Relaxed crystal structures

SrZr2O5 (Cmcm), relaxed in r2SCAN:
{"group": "Cmcm", "cell": {"a": 3.991, "b": 11.206, "c": 10.404}, "sites": [["Sr", "4c", 0, 0.093, 0.25], ["Zr", "8f", 0, 0.3643, 0.0579], ["O", "4c", 0, 0.3121, 0.25], ["O", "8f", 0, 0.1742, 0.5155], ["O", "8f", 0, 0.4618, 0.6165]]}

BaZr2O5 (Cmcm), relaxed in r2SCAN:
{"group": "Cmcm", "cell": {"a": 4.083, "b": 11.164, "c": 10.71}, "sites": [["Ba", "4c", 0, 0.0878, 0.25], ["Zr", "8f", 0, 0.3629, 0.0581], ["O", "4c", 0, 0.3238, 0.25], ["O", "8f", 0, 0.1772, 0.525], ["O", "8f", 0, 0.4597, 0.6093]]}
